Relaxed structures: P63/mmc NiSb(10-10) on Fm-3m MgS(100)

4 cells of NiSb(10-10) on 6 of MgS(100), with [0001] along [001]; the film is strained by +1.5% and −0.8% in the plane and −0.2% along its normal. The learned potential PET-MAD placed the film on the substrate, for up to three pairs of terminations. DFT then relaxed up to 6 Å on each side of the interface, with the rest of the substrate held and the rest of the film rigid, and the same atoms of each slab alone.

The interface (42 Mg, 32 Ni, 42 S and 32 Sb atoms), relaxed in r2SCAN+rVV10:
148
Lattice="3.6629 3.6629 0 -10.9889 10.9889 0 0 0 44.8" pbc="T T F"
S -1.833 5.491 6.99
S 1.83 5.491 6.99
S -5.496 9.153 6.99
S -1.833 9.153 6.99
S -9.159 12.816 6.99
S -5.496 12.816 6.99
Mg -0.003 3.662 7.173
Mg 3.66 3.662 7.173
Mg -3.666 7.325 7.173
Mg -0.003 7.325 7.173
Mg -7.329 10.988 7.173
Mg -3.666 10.988 7.173
Mg 1.831 1.831 9.601
Mg -1.832 5.493 9.601
Mg 1.831 5.493 9.601
Mg -5.495 9.156 9.601
Mg -1.832 9.156 9.601
Mg -5.495 12.819 9.601
S -0.001 3.66 9.681
S -3.664 7.323 9.681
S -0.001 7.323 9.681
S -7.327 10.986 9.681
S -3.664 10.986 9.681
S -7.327 14.649 9.681
Mg 0 0 12.245
S -1.831 1.831 12.245
S 1.831 1.831 12.245
Mg -3.663 3.663 12.245
Mg 0 3.663 12.245
S -5.494 5.494 12.245
S -1.831 5.494 12.245
Mg -7.326 7.326 12.245
Mg -3.663 7.326 12.245
S -9.157 9.157 12.245
S -5.494 9.157 12.245
Mg -7.326 10.989 12.245
S 0 0 14.835
Mg -1.831 1.831 14.835
Mg 1.831 1.831 14.835
S -3.663 3.663 14.835
S 0 3.663 14.835
Mg -5.494 5.494 14.835
Mg -1.831 5.494 14.835
S -7.326 7.326 14.835
S -3.663 7.326 14.835
Mg -9.157 9.157 14.835
Mg -5.494 9.157 14.835
S -7.326 10.989 14.835
Mg 0 0 17.425
S -1.831 1.831 17.425
S 1.831 1.831 17.425
Mg -3.663 3.663 17.425
Mg 0 3.663 17.425
S -5.494 5.494 17.425
S -1.831 5.494 17.425
Mg -7.326 7.326 17.425
Mg -3.663 7.326 17.425
S -9.157 9.157 17.425
S -5.494 9.157 17.425
Mg -7.326 10.989 17.425
S -0.006 0.008 20.005
Mg -1.825 1.827 20.005
S -3.663 3.664 19.998
S -0.005 3.669 20.002
Mg -5.5 5.502 20.005
S -7.319 7.322 20.005
S -3.658 7.322 20.002
Mg -9.157 9.159 20.025
S -7.325 10.991 19.995
Mg -1.831 5.496 20.068
Mg -5.497 9.162 20.066
Mg -9.154 12.819 20.067
Mg -3.663 3.664 22.497
Mg 0.009 3.655 22.505
Mg -3.672 7.337 22.505
Mg -7.325 10.992 22.51
S -1.833 1.833 22.616
S -5.494 5.495 22.615
Mg -7.343 7.347 22.552
S -9.157 9.16 22.591
Mg -10.97 10.973 22.552
S 1.829 1.838 22.681
S -1.832 5.496 22.712
S -5.489 9.157 22.681
Sb -2.24 2.323 25.736
Sb -5.004 5.087 25.736
Sb -7.737 7.808 25.681
Sb -10.507 10.579 25.681
Ni -8.236 10.08 26.816
Ni -6.342 11.974 26.82
Ni 0.012 1.846 26.865
Ni 1.893 3.731 26.866
Ni -2.732 4.595 26.859
Ni -0.852 6.475 26.853
Ni -5.482 7.339 26.865
Ni -3.596 9.22 26.867
Sb -0.421 4.163 27.81
Sb -3.164 6.906 27.81
Sb -5.921 9.661 27.761
Sb -8.655 12.395 27.761
Sb -0.875 0.953 29.047
Sb -3.626 3.701 29.035
Sb -6.374 6.453 29.047
Sb -9.119 9.197 29.025
Ni -1.329 3.25 30.137
Ni 0.491 5.068 30.137
Ni -4.077 5.998 30.137
Ni -2.259 7.818 30.137
Ni -6.828 8.749 30.124
Ni -5.008 10.568 30.124
Ni -9.567 11.488 30.124
Ni -7.747 13.307 30.124
Sb 0.954 2.786 31.25
Sb -1.794 5.533 31.25
Sb -4.541 8.28 31.25
Sb -7.288 11.028 31.25
Sb -2.251 2.328 32.371
Sb -4.998 5.075 32.371
Sb -7.746 7.823 32.371
Sb -10.493 10.57 32.371
Ni 0.031 1.865 33.491
Ni 1.877 3.709 33.492
Ni -2.716 4.612 33.491
Ni -0.87 6.456 33.492
Ni -5.463 7.359 33.491
Ni -3.617 9.203 33.492
Ni -8.211 10.106 33.491
Ni -6.365 11.95 33.492
Sb -0.42 4.159 34.559
Sb -3.167 6.906 34.559
Sb -5.915 9.653 34.559
Sb -8.662 12.401 34.559
Sb -0.877 0.954 35.832
Sb -3.625 3.701 35.832
Sb -6.372 6.449 35.832
Sb -9.119 9.196 35.832
Ni -1.309 3.27 36.748
Ni 0.469 5.047 36.748
Ni -4.056 6.017 36.748
Ni -2.278 7.794 36.748
Ni -6.803 8.765 36.748
Ni -5.026 10.541 36.748
Ni -9.55 11.512 36.748
Ni -7.773 13.289 36.748
Sb 0.955 2.783 37.915
Sb -1.792 5.53 37.915
Sb -4.54 8.277 37.915
Sb -7.287 11.025 37.915

The strained slab of P63/mmc NiSb(10-10) alone (32 Ni and 32 Sb atoms), relaxed in r2SCAN+rVV10:
64
Lattice="3.6629 3.6629 0 -10.9889 10.9889 0 0 0 25.6" pbc="T T F"
Sb -2.252 2.327 6.673
Sb -4.999 5.074 6.673
Sb -7.747 7.821 6.673
Sb -10.494 10.569 6.673
Ni 0.005 1.837 7.845
Ni 1.9 3.732 7.845
Ni -2.742 4.585 7.845
Ni -0.847 6.479 7.845
Ni -5.489 7.332 7.845
Ni -3.594 9.227 7.845
Ni -8.236 10.079 7.845
Ni -6.342 11.974 7.845
Sb -0.421 4.159 8.766
Sb -3.168 6.906 8.766
Sb -5.915 9.653 8.766
Sb -8.662 12.4 8.766
Sb -0.879 0.954 10.035
Sb -3.626 3.701 10.035
Sb -6.373 6.448 10.035
Sb -9.12 9.195 10.035
Ni -1.33 3.249 11.119
Ni 0.489 5.069 11.119
Ni -4.078 5.996 11.119
Ni -2.259 7.816 11.119
Ni -6.825 8.743 11.119
Ni -5.006 10.563 11.119
Ni -9.572 11.491 11.119
Ni -7.753 13.31 11.119
Sb 0.953 2.785 12.239
Sb -1.795 5.532 12.239
Sb -4.542 8.28 12.239
Sb -7.289 11.027 12.239
Sb -2.252 2.327 13.36
Sb -5 5.075 13.36
Sb -7.747 7.822 13.36
Sb -10.494 10.569 13.36
Ni 0.03 1.864 14.48
Ni 1.876 3.708 14.481
Ni -2.717 4.611 14.48
Ni -0.871 6.455 14.481
Ni -5.465 7.358 14.48
Ni -3.619 9.202 14.481
Ni -8.212 10.105 14.48
Ni -6.366 11.949 14.481
Sb -0.421 4.158 15.548
Sb -3.168 6.905 15.548
Sb -5.916 9.652 15.548
Sb -8.663 12.4 15.548
Sb -0.879 0.953 16.821
Sb -3.626 3.7 16.821
Sb -6.373 6.448 16.821
Sb -9.12 9.195 16.821
Ni -1.31 3.269 17.737
Ni 0.468 5.046 17.737
Ni -4.057 6.017 17.737
Ni -2.28 7.793 17.737
Ni -6.804 8.764 17.737
Ni -5.027 10.54 17.737
Ni -9.551 11.511 17.737
Ni -7.774 13.288 17.737
Sb 0.954 2.782 18.904
Sb -1.794 5.529 18.904
Sb -4.541 8.277 18.904
Sb -7.288 11.024 18.904
